Relaxed structures: P63/mmc NbSe2(0001) on I-43m Pd16S7(110)

11 cells of NbSe2(0001) on 2 of Pd16S7(110), with [5-4-10] along [001]; the film is strained by +2.8% and −3.6% in the plane and +0.4% along its normal. The learned potential PET-MAD placed the film on the substrate, for up to three pairs of terminations. DFT then relaxed up to 6 Å on each side of the interface, with the rest of the substrate held and the rest of the film rigid, and the same atoms of each slab alone.

The interface (22 Nb, 64 Pd, 28 S and 44 Se atoms), relaxed in r2SCAN+rVV10:
158
Lattice="5.1709 7.3128 0 -10.3418 7.3128 0 0 0 35.84" pbc="T T F"
S -5.098 3.763 6.527
S 2.658 3.763 6.527
S -0.801 2.208 6.587
S -7.996 7.3 6.587
S -0.24 7.3 6.587
S -3.386 9.521 6.587
Pd -2.921 3.132 6.736
Pd -6.42 5.606 6.733
Pd 1.336 5.606 6.733
Pd -5.506 10.444 6.736
Pd -1.923 5.687 6.897
Pd -4.341 7.395 6.9
Pd 3.416 7.395 6.9
Pd -4.508 13 6.897
Pd 0.663 0.944 8.063
Pd -0.401 3.869 8.144
Pd -6.561 8.222 8.144
Pd 1.195 8.222 8.144
Pd -1.922 8.257 8.063
Pd -2.986 11.182 8.144
S -3.388 6.177 8.619
S 4.368 6.177 8.619
Pd 2.203 3.114 8.676
Pd -0.382 10.427 8.676
Pd -3.027 3.994 9.3
Pd -5.568 5.788 9.298
Pd 2.188 5.788 9.298
Pd -5.613 11.307 9.3
S -0.008 5.434 9.769
S -5.214 9.116 9.768
S 2.543 9.116 9.768
S -2.593 12.746 9.769
Pd -0.433 2.133 10.306
Pd -8.185 7.617 10.305
Pd -0.429 7.617 10.305
Pd -3.019 9.446 10.306
Pd -3.012 6.708 10.82
Pd 4.744 6.708 10.82
S 1.774 2.511 10.92
S -0.812 9.824 10.92
Pd -1.324 4.563 11.388
Pd -5.598 7.586 11.388
Pd 2.158 7.586 11.388
Pd -3.909 11.876 11.388
Pd -4.571 4.505 11.489
Pd 3.185 4.505 11.489
S 0.021 0.066 12.908
Pd -1.371 1.869 12.889
S -5.995 5.901 12.946
S -2.52 7.423 12.867
Pd -3.92 9.205 12.937
S -2.78 3.699 12.963
Pd 0.777 3.669 12.967
S 1.786 5.894 12.961
Pd -8.154 6.697 12.973
Pd -0.371 6.703 12.954
Pd -7.186 9.292 12.954
Pd 0.609 9.302 12.983
S -5.36 11.016 12.972
Pd -1.792 10.987 12.97
Pd -4.635 4.524 14.494
Pd 3.101 4.498 14.509
Pd -5.646 7.544 14.51
Pd 2.12 7.532 14.545
Pd -1.352 4.582 14.563
Pd -3.914 11.876 14.564
Pd -3.03 6.737 14.924
S -8.515 9.727 15.006
S -0.771 9.81 15.006
Pd -5.604 14.007 14.996
Pd -0.444 2.129 15.403
Pd -2.991 9.469 15.564
Pd -0.457 7.591 15.69
Pd -8.167 7.524 15.765
S -5.188 9.152 16.023
S 2.534 9.112 16.118
S -0.077 5.421 16.245
S -2.707 12.609 16.349
Pd -3.085 3.939 16.642
Pd -5.615 11.268 16.628
Pd -5.708 5.781 16.702
Pd 2.094 5.755 16.743
S -3.494 6.161 17.031
S 4.308 6.143 17.132
Pd -8.038 10.119 17.217
Pd -0.604 10.363 17.223
Pd 0.235 0.854 17.6
Pd -0.329 3.601 17.558
Pd -2.191 8.011 17.764
Pd 1.196 8.271 17.755
Pd -6.009 8.228 17.893
Pd -3.22 11.005 17.992
Se -3.91 8.801 19.526
Se -6.832 6.674 19.613
Se -0.476 7.428 19.639
Se -7.339 10.144 19.661
Se -0.93 10.743 19.685
Se -2.937 2.098 19.849
Se -3.426 5.373 19.814
Se 2.6 6.129 19.791
Se -4.49 12.178 19.761
Se -0.185 4.118 19.922
Se 0.247 0.836 19.965
Nb -5.979 8.512 21.242
Nb -3.091 10.601 21.238
Nb -2.654 7.278 21.288
Nb -5.495 5.334 21.361
Nb -8.689 6.579 21.435
Nb 0.172 9.164 21.439
Nb -6.494 11.874 21.4
Nb 1.18 2.616 21.541
Nb -2.205 3.937 21.531
Nb 0.674 5.947 21.489
Nb 3.363 7.842 21.526
Se -3.946 8.818 22.873
Se -1.138 10.797 22.97
Se -4.388 12.068 23.004
Se 0.32 0.767 23.122
Se -3.496 5.547 23.069
Se -6.708 6.819 23.064
Se -0.723 7.445 23.067
Se -7.107 10.043 23.059
Se -0.171 4.118 23.157
Se 2.639 6.053 23.181
Se 2.136 9.453 23.157
Se -1.067 2.309 26.097
Se -4.358 3.639 26.097
Se 1.753 4.304 26.097
Se -1.537 5.633 26.097
Se -4.828 6.963 26.097
Se 1.283 7.628 26.097
Se -8.118 8.292 26.097
Se -2.007 8.957 26.097
Se -5.298 10.287 26.097
Se -2.477 12.281 26.097
Se -5.768 13.611 26.097
Nb 0.948 2.511 27.749
Nb -2.343 3.841 27.749
Nb -5.633 5.17 27.749
Nb 0.478 5.835 27.749
Nb -8.924 6.5 27.749
Nb -2.813 7.165 27.749
Nb 3.298 7.83 27.749
Nb -6.104 8.494 27.749
Nb 0.008 9.159 27.749
Nb -3.283 10.489 27.749
Nb -6.574 11.818 27.749
Se -1.07 2.307 29.422
Se -4.36 3.637 29.422
Se 1.751 4.302 29.422
Se -1.54 5.631 29.422
Se -4.83 6.961 29.422
Se 1.281 7.626 29.422
Se -8.121 8.291 29.422
Se -2.01 8.955 29.422
Se -5.301 10.285 29.422
Se -2.48 12.279 29.422
Se -5.771 13.609 29.422

The strained slab of P63/mmc NbSe2(0001) alone (22 Nb and 44 Se atoms), relaxed in r2SCAN+rVV10:
66
Lattice="5.1709 7.3128 0 -10.3418 7.3128 0 0 0 23.04" pbc="T T F"
Se 0.306 0.836 6.626
Se -0.152 4.138 6.593
Se -3.441 5.456 6.639
Se 2.633 6.12 6.62
Se -6.781 6.808 6.645
Se -0.635 7.45 6.599
Se -3.905 8.77 6.592
Se -1.091 10.818 6.649
Se -4.38 12.076 6.616
Se -2.983 2.14 6.682
Se -7.199 10.115 6.672
Nb 1.097 2.655 8.309
Nb -2.126 3.963 8.31
Nb -5.44 5.327 8.306
Nb 0.606 5.902 8.307
Nb -8.874 6.572 8.305
Nb -2.643 7.302 8.306
Nb 3.494 7.841 8.307
Nb -5.884 8.562 8.31
Nb 0.095 9.185 8.307
Nb -3.084 10.495 8.306
Nb -6.363 11.985 8.308
Se -2.984 2.139 9.919
Se -7.199 10.116 9.93
Se -1.092 10.818 9.949
Se 0.306 0.835 9.973
Se -0.153 4.137 10.007
Se -3.442 5.457 9.96
Se 2.629 6.118 9.977
Se -6.783 6.805 9.952
Se -0.637 7.447 9.998
Se -3.905 8.768 10.005
Se -4.378 12.074 9.979
Se -1.008 2.321 12.992
Se -4.299 3.651 12.992
Se 1.812 4.315 12.992
Se -1.478 5.645 12.992
Se -4.769 6.975 12.992
Se 1.342 7.639 12.992
Se -8.059 8.304 12.992
Se -1.948 8.969 12.992
Se -5.239 10.299 12.992
Se -2.418 12.293 12.992
Se -5.709 13.623 12.992
Nb 1.007 2.523 14.643
Nb -2.284 3.853 14.643
Nb -5.574 5.182 14.643
Nb 0.537 5.847 14.643
Nb -8.865 6.512 14.643
Nb -2.754 7.177 14.643
Nb 3.357 7.841 14.643
Nb -6.044 8.506 14.643
Nb 0.067 9.171 14.643
Nb -3.224 10.501 14.643
Nb -6.514 11.83 14.643
Se -1.011 2.319 16.317
Se -4.301 3.649 16.317
Se 1.81 4.314 16.317
Se -1.481 5.643 16.317
Se -4.771 6.973 16.317
Se 1.34 7.638 16.317
Se -8.062 8.302 16.317
Se -1.951 8.967 16.317
Se -5.241 10.297 16.317
Se -2.421 12.291 16.317
Se -5.711 13.621 16.317

The interface (22 Nb, 64 Pd, 28 S and 44 Se atoms), relaxed in r2SCAN+rVV10:
158
Lattice="5.1709 7.3128 0 -10.3418 7.3128 0 0 0 38.4" pbc="T T F"
Pd 0.542 0.77 7.655
Pd -0.457 3.764 7.715
Pd -6.637 8.133 7.713
Pd -2.044 8.082 7.655
Pd 1.119 8.133 7.713
Pd -3.043 11.077 7.715
S -3.376 6.198 7.933
S 4.38 6.198 7.933
Pd -8.204 10.328 8.337
Pd -0.448 10.328 8.337
Pd -3.035 4.003 8.604
Pd -5.559 5.784 8.607
Pd 2.197 5.784 8.607
Pd -5.621 11.316 8.604
S -2.552 1.847 8.998
S -7.755 5.52 9.004
S 0.001 5.52 9.004
S -5.137 9.16 8.998
Pd -0.41 2.081 9.815
Pd -8.245 7.624 9.813
Pd -0.488 7.624 9.813
Pd -2.995 9.394 9.815
Pd -3.087 6.606 10.221
Pd 4.67 6.606 10.221
S 1.755 2.487 10.502
S -0.83 9.8 10.502
Pd -1.269 4.587 10.694
Pd -5.594 7.652 10.688
Pd 2.162 7.652 10.688
Pd -3.854 11.899 10.694
Pd -4.621 4.433 10.829
Pd 3.136 4.433 10.829
S -2.728 3.682 12.29
S -5.972 5.975 12.284
S 1.785 5.975 12.284
S -2.616 7.279 12.333
S 5.14 7.279 12.333
Pd -7.136 9.239 12.345
Pd 0.62 9.239 12.345
S -5.314 10.995 12.29
Pd -1.329 1.842 12.355
Pd 0.748 3.666 12.35
Pd -8.175 6.679 12.353
Pd -0.419 6.679 12.353
Pd -3.914 9.155 12.355
Pd -1.838 10.979 12.35
Pd -4.571 4.505 13.804
Pd 3.185 4.505 13.804
Pd -1.324 4.563 13.905
Pd -5.598 7.586 13.905
Pd 2.158 7.586 13.905
Pd -3.909 11.876 13.905
S 1.779 2.519 14.233
S -0.839 9.83 14.233
Pd -3.015 6.711 14.5
Pd -5.587 14.02 14.503
Pd -8.16 7.664 14.922
Pd -0.447 7.661 14.945
Pd -3.02 9.459 14.94
Pd -0.388 2.143 14.957
S -2.573 1.836 15.501
S -7.729 5.509 15.469
S -0.004 5.499 15.502
S -5.203 9.127 15.52
Pd -2.995 3.99 16.099
Pd -5.568 5.815 16.079
Pd 2.182 5.807 16.077
Pd -5.591 11.296 16.072
Pd 2.183 3.108 16.427
Pd -0.382 10.405 16.419
S -5.942 13.483 16.737
S -3.385 6.229 16.75
Pd -0.424 3.919 17.104
Pd 1.225 8.196 17.064
Pd -2.999 11.244 17.052
Pd -9.635 8.138 17.179
Pd -6.507 8.173 17.151
Pd -2.014 8.277 17.215
S -0.675 2.156 18.539
S -0.314 7.351 18.527
Pd 3.431 7.38 18.541
S 2.358 3.644 18.601
Pd -2.055 5.707 18.632
S -7.877 7.107 18.639
S -3.5 9.656 18.592
Pd -5.758 10.408 18.649
S 0.077 10.739 18.592
Pd -4.522 12.896 18.584
Pd -2.846 2.956 18.679
Pd -6.284 5.378 18.706
Pd 1.215 5.623 18.691
Pd -4.323 7.44 18.678
Se 4.566 6.967 21.131
Se -1.101 9.013 21.12
Se -3.426 11.68 21.132
Se -2.925 2.326 21.164
Se 0.382 2.99 21.2
Se -5.379 5.06 21.197
Se -1.99 5.625 21.159
Se 1.343 6.274 21.163
Se -4.394 8.227 21.218
Se -6.607 10.904 21.234
Se -7.63 7.673 21.335
Nb -1.015 1.645 22.838
Nb -3.483 4.3 22.792
Nb -0.103 4.934 22.83
Nb 3.219 5.573 22.837
Nb -2.447 7.662 22.803
Nb 0.73 8.303 22.76
Nb -1.582 10.89 22.832
Nb -8.168 9.651 22.908
Nb -4.721 10.3 22.86
Nb -3.942 13.601 22.878
Nb -5.778 6.928 22.954
Se -2.966 2.317 24.422
Se -2.016 5.634 24.43
Se 1.301 6.342 24.439
Se -5.3 4.936 24.526
Se 4.551 6.993 24.516
Se -4.321 8.301 24.518
Se -1.057 8.97 24.515
Se -6.655 10.957 24.519
Se -3.387 11.665 24.545
Se 0.316 3.015 24.564
Se -7.676 7.657 24.57
Se -1.519 3.682 27.506
Se 1.771 4.347 27.506
Se -7.16 5.676 27.506
Se -3.87 6.341 27.506
Se -0.579 7.006 27.506
Se 2.711 7.671 27.506
Se -9.511 8.336 27.506
Se -6.22 9 27.506
Se -2.93 9.665 27.506
Se 0.361 10.33 27.506
Se -5.28 12.324 27.506
Nb -1.038 1.715 29.158
Nb -3.389 4.374 29.158
Nb -0.098 5.039 29.158
Nb 3.192 5.704 29.158
Nb -5.739 7.033 29.158
Nb -2.448 7.698 29.158
Nb 0.842 8.363 29.158
Nb -8.089 9.693 29.158
Nb -4.799 10.357 29.158
Nb -1.508 11.022 29.158
Nb -3.859 13.681 29.158
Se -1.519 3.685 30.831
Se 1.772 4.35 30.831
Se -7.16 5.679 30.831
Se -3.869 6.344 30.831
Se -0.578 7.009 30.831
Se 2.712 7.674 30.831
Se -9.51 8.339 30.831
Se -6.219 9.003 30.831
Se -2.929 9.668 30.831
Se 0.362 10.333 30.831
Se -5.279 12.327 30.831
